Relaxed point defects in SnS2 (P-3m1)

Each is one defect in a periodic cell, named by the atoms that it adds and removes. Nearby atoms may have rearranged, and its site needn't be the most stable one. Unless it was free, the lattice is the bulk crystal's, which may come from another functional.

One interstitial S atom (S37Sn18, charge -2), loosely relaxed in r2SCAN+rVV10:
55
Lattice="10.9821 0 0 5.491 9.5108 0 0 0 11.9296" pbc="T T T"
Sn 7.451 6.316 0.003
S 11.231 2.185 1.189
S 3.781 2.116 1.344
S 12.96 5.208 1.346
S 7.425 2.076 1.379
S 5.586 5.225 1.408
S 9.308 5.229 1.417
S 11.106 8.416 1.439
S 14.754 8.383 1.397
S 7.447 8.461 1.432
S 10.008 1.48 3.065
S 3.575 4.206 4.525
S 7.255 4.177 4.528
S 5.374 7.434 4.545
S 9.088 7.391 4.529
S 1.735 1.036 4.584
S 5.377 1.005 4.568
S 10.904 4.214 4.559
S 12.695 7.38 4.564
S 9.013 1.008 4.79
Sn 7.217 6.314 5.934
Sn 5.412 3.139 5.994
Sn 12.737 3.156 6.01
Sn 10.9 6.293 5.992
Sn 14.55 6.325 5.999
Sn 9.042 9.505 6.01
Sn 9.062 3.202 6.159
Sn 12.606 9.425 6.217
Sn 16.411 9.464 6.186
S 5.415 5.265 7.439
S 3.577 2.108 7.489
S 9.056 5.34 7.498
S 12.742 5.25 7.477
S 10.784 8.349 7.548
S 7.28 8.39 7.502
S 10.971 2.131 7.568
S 7.192 2.15 7.574
S 14.578 8.368 7.59
S 2.015 0.966 10.304
S 3.874 4.255 10.316
S 11.085 4.276 10.299
S 5.622 0.999 10.389
S 9.23 0.998 10.368
S 7.422 4.224 10.387
S 5.626 7.323 10.395
S 9.268 7.367 10.439
S 12.908 7.385 10.395
Sn 2.035 3.175 11.628
Sn 9.271 3.164 11.774
Sn 5.63 9.466 11.795
Sn 5.638 3.121 11.851
Sn 3.78 6.326 11.863
Sn 11.114 6.313 11.879
Sn 9.285 9.482 11.884
Sn 12.931 9.465 11.884

One interstitial S atom (S37Sn18), relaxed in r2SCAN+rVV10:
55
Lattice="10.9821 0 0 5.491 9.5108 0 0 0 11.9296" pbc="T T T"
Sn 3.688 0.093 0.004
S 7.319 2.158 1.335
S 5.526 5.345 1.337
S 14.594 8.42 1.342
S 3.936 2.217 1.398
S 9.184 5.313 1.406
S 12.932 5.44 1.363
S 7.293 8.55 1.421
S 11 8.505 1.423
S 10.337 1.832 1.601
S 12.208 2.397 2.005
S 3.611 4.169 4.533
S 7.286 4.176 4.538
S 12.766 7.355 4.545
S 1.792 0.951 4.633
S 5.447 0.989 4.564
S 9.105 0.984 4.599
S 10.922 4.178 4.556
S 5.445 7.366 4.553
S 9.111 7.357 4.553
Sn 5.438 3.11 5.993
Sn 9.095 3.112 6.025
Sn 12.755 3.109 6.015
Sn 7.271 6.286 5.999
Sn 10.933 6.28 6.004
Sn 14.586 6.282 5.991
Sn 12.758 9.451 6.038
Sn 9.112 9.441 6.068
Sn 16.414 9.435 6.088
S 5.432 5.223 7.449
S 3.603 2.069 7.484
S 7.249 2.069 7.48
S 10.922 2.063 7.5
S 9.096 5.229 7.47
S 12.757 5.216 7.464
S 7.274 8.365 7.515
S 10.933 8.374 7.493
S 14.571 8.366 7.502
S 9.123 1.091 10.335
S 3.737 4.298 10.307
S 7.37 4.345 10.335
S 12.793 7.441 10.341
S 5.489 1.079 10.351
S 5.542 7.46 10.352
S 1.82 1.158 10.513
S 11.043 4.235 10.489
S 9.18 7.478 10.455
Sn 7.311 0.033 11.809
Sn 10.924 0 11.817
Sn 5.587 3.231 11.773
Sn 9.108 3.244 11.781
Sn 2.019 3.326 11.828
Sn 14.675 6.421 11.777
Sn 7.359 6.437 11.906
Sn 11.019 6.41 11.903

One interstitial S atom (S37Sn18, charge +2), relaxed in r2SCAN+rVV10:
55
Lattice="10.9821 0 0 5.491 9.5108 0 0 0 11.9296" pbc="T T T"
Sn 9.087 3.328 0.062
S 12.985 5.463 1.234
S 3.561 2.3 1.316
S 5.497 5.407 1.314
S 7.194 2.223 1.437
S 14.688 8.543 1.372
S 7.323 8.582 1.401
S 10.991 8.562 1.439
S 9.187 5.44 1.454
S 10.58 2.084 1.755
S 11.7 3.473 2.701
S 5.452 0.905 4.549
S 7.323 4.021 4.537
S 3.603 4.055 4.529
S 5.461 7.248 4.481
S 12.762 7.243 4.495
S 9.161 7.252 4.502
S 1.796 0.892 4.555
S 9.09 0.895 4.567
S 10.946 3.956 4.563
Sn 3.63 6.174 5.943
Sn 7.293 6.171 5.916
Sn 5.436 3.008 5.99
Sn 10.961 6.321 6.033
Sn 5.456 9.314 6.001
Sn 12.767 9.332 6.006
Sn 9.101 9.353 5.996
Sn 8.989 2.89 6.13
Sn 1.833 2.95 6.09
S 5.475 5.133 7.406
S 9.172 5.092 7.377
S 12.733 5.131 7.416
S 7.298 8.247 7.434
S 14.597 8.257 7.443
S 3.631 1.939 7.504
S 7.209 1.91 7.536
S 10.916 1.919 7.484
S 10.926 8.335 7.493
S 3.803 4.39 10.196
S 5.586 7.512 10.306
S 12.812 7.585 10.347
S 1.82 1.168 10.408
S 5.508 1.167 10.406
S 7.409 4.337 10.392
S 9.184 7.514 10.417
S 9.213 1.224 10.524
S 10.986 4.302 10.489
Sn 2.04 3.399 11.559
Sn 14.71 6.528 11.703
Sn 0.041 0.004 11.804
Sn 5.526 3.298 11.811
Sn 3.695 0.119 11.888
Sn 7.327 0.122 11.905
Sn 7.375 6.447 11.876
Sn 11.026 6.497 11.871

One interstitial S atom (S37Sn18, charge +4), loosely relaxed in r2SCAN+rVV10:
55
Lattice="10.9821 0 0 5.491 9.5108 0 0 0 11.9296" pbc="T T T"
Sn 12.81 9.507 0.044
S 3.587 2.122 1.368
S 7.298 2.152 1.428
S 12.786 5.218 1.367
S 5.459 5.261 1.381
S 9.127 5.271 1.425
S 7.307 8.431 1.436
S 14.662 8.416 1.442
S 10.957 8.439 1.461
S 10.889 2.059 1.676
S 12.159 2.759 3.096
S 1.699 1.131 4.299
S 10.993 4.072 4.34
S 9.035 1.01 4.406
S 7.27 4.184 4.417
S 5.438 7.369 4.406
S 9.203 7.434 4.499
S 12.756 7.351 4.533
S 5.416 1.038 4.551
S 3.566 4.168 4.578
Sn 7.306 6.326 5.816
Sn 9.029 3.075 5.88
Sn 16.315 9.455 5.852
Sn 5.481 3.171 5.99
Sn 14.631 6.335 5.966
Sn 12.784 9.494 5.988
Sn 10.989 6.476 6.1
Sn 9.288 9.449 6.135
Sn 1.87 3.211 6.242
S 10.919 2.063 7.322
S 9.179 5.204 7.279
S 7.258 8.519 7.256
S 7.302 2.087 7.439
S 5.508 5.308 7.381
S 14.618 8.446 7.427
S 3.653 2.059 7.524
S 12.757 5.326 7.518
S 11.009 8.454 7.601
S 3.701 4.257 10.326
S 7.286 4.27 10.346
S 1.791 1.034 10.442
S 10.946 4.207 10.433
S 5.505 7.352 10.354
S 9.151 7.397 10.415
S 5.521 1.054 10.451
S 12.829 7.431 10.451
S 9.248 1.106 10.573
Sn 1.908 3.218 11.684
Sn 9.007 3.289 11.814
Sn 5.524 9.326 11.837
Sn 5.484 3.174 11.85
Sn 3.659 6.337 11.86
Sn 7.316 6.34 11.875
Sn 10.974 6.363 11.889
Sn 9.165 9.489 11.892

One interstitial S atom (S37Sn18, charge +1, atomic moments summing to 0.7 μB), relaxed in r2SCAN+rVV10:
55
Lattice="10.9821 0 0 5.491 9.5108 0 0 0 11.9296" pbc="T T T"
S 7.308 2.132 1.347
S 5.526 5.312 1.332
S 14.657 8.448 1.336
S 3.849 2.184 1.383
S 9.193 5.253 1.421
S 12.969 5.444 1.376
S 7.306 8.51 1.412
S 11.012 8.482 1.43
S 10.357 1.765 1.713
S 12.018 2.727 2.095
S 3.602 4.188 4.532
S 7.282 4.187 4.544
S 5.441 7.376 4.541
S 9.114 7.369 4.541
S 1.78 0.986 4.586
S 5.452 1.01 4.561
S 9.079 1.005 4.611
S 10.912 4.204 4.573
S 12.762 7.375 4.552
Sn 5.43 3.127 5.995
Sn 9.08 3.126 6.042
Sn 12.754 3.125 6.015
Sn 7.267 6.304 5.99
Sn 10.929 6.315 6.017
Sn 14.584 6.3 5.994
Sn 9.106 9.464 6.027
Sn 12.751 9.463 6.056
Sn 16.409 9.453 6.055
S 5.431 5.239 7.448
S 3.594 2.072 7.472
S 7.238 2.082 7.495
S 10.923 2.071 7.486
S 12.749 5.233 7.466
S 9.092 5.25 7.471
S 7.273 8.398 7.485
S 10.912 8.404 7.495
S 14.581 8.384 7.501
S 3.758 4.287 10.287
S 7.374 4.3 10.326
S 5.58 7.413 10.322
S 5.491 1.064 10.361
S 9.163 1.071 10.353
S 9.196 7.431 10.45
S 12.811 7.416 10.36
S 1.824 1.145 10.503
S 11.044 4.195 10.511
Sn 7.32 0.01 11.813
Sn 5.575 3.209 11.771
Sn 9.093 3.203 11.785
Sn 2.048 3.313 11.797
Sn 3.731 6.408 11.758
Sn 5.489 9.453 11.766
Sn 3.699 0.035 11.918
Sn 7.383 6.376 11.895
Sn 11.025 6.377 11.92

One interstitial S atom (S37Sn18, charge +3, atomic moments summing to 0.7 μB), relaxed in r2SCAN+rVV10:
55
Lattice="10.9821 0 0 5.491 9.5108 0 0 0 11.9296" pbc="T T T"
Sn 12.873 9.462 0.016
S 3.714 2.088 1.303
S 12.856 5.146 1.336
S 7.372 2.109 1.398
S 5.522 5.218 1.354
S 9.201 5.201 1.408
S 7.386 8.389 1.432
S 11.018 8.394 1.442
S 14.703 8.361 1.428
S 10.978 1.936 1.603
S 1.433 2.461 2.915
S 1.653 1.086 4.376
S 5.378 1.087 4.522
S 9.028 1.112 4.503
S 7.229 4.262 4.468
S 12.719 7.431 4.541
S 5.364 7.457 4.488
S 9.099 7.484 4.514
S 3.51 4.234 4.555
S 10.896 4.289 4.584
Sn 7.219 6.388 5.894
Sn 7.22 0.036 5.991
Sn 5.404 3.225 5.963
Sn 9.014 3.228 5.988
Sn 10.889 6.394 6.023
Sn 14.536 6.38 5.99
Sn 16.204 9.505 6.009
Sn 9.229 9.485 6.097
Sn 12.702 3.292 6.168
S 7.206 8.585 7.309
S 3.554 2.112 7.445
S 7.207 2.139 7.442
S 10.86 2.114 7.435
S 5.4 5.339 7.404
S 9.021 5.349 7.428
S 12.708 5.363 7.535
S 10.936 8.455 7.54
S 14.502 8.479 7.498
S 3.774 4.223 10.278
S 7.349 4.24 10.308
S 1.864 0.979 10.412
S 5.584 0.996 10.405
S 11.003 4.169 10.397
S 5.571 7.33 10.357
S 9.209 7.345 10.406
S 12.87 7.388 10.434
S 9.3 1.051 10.535
Sn 1.98 3.172 11.619
Sn 5.572 3.137 11.787
Sn 9.069 3.232 11.77
Sn 3.716 6.295 11.835
Sn 7.38 6.299 11.875
Sn 11.039 6.306 11.882
Sn 5.584 9.312 11.863
Sn 9.234 9.433 11.858
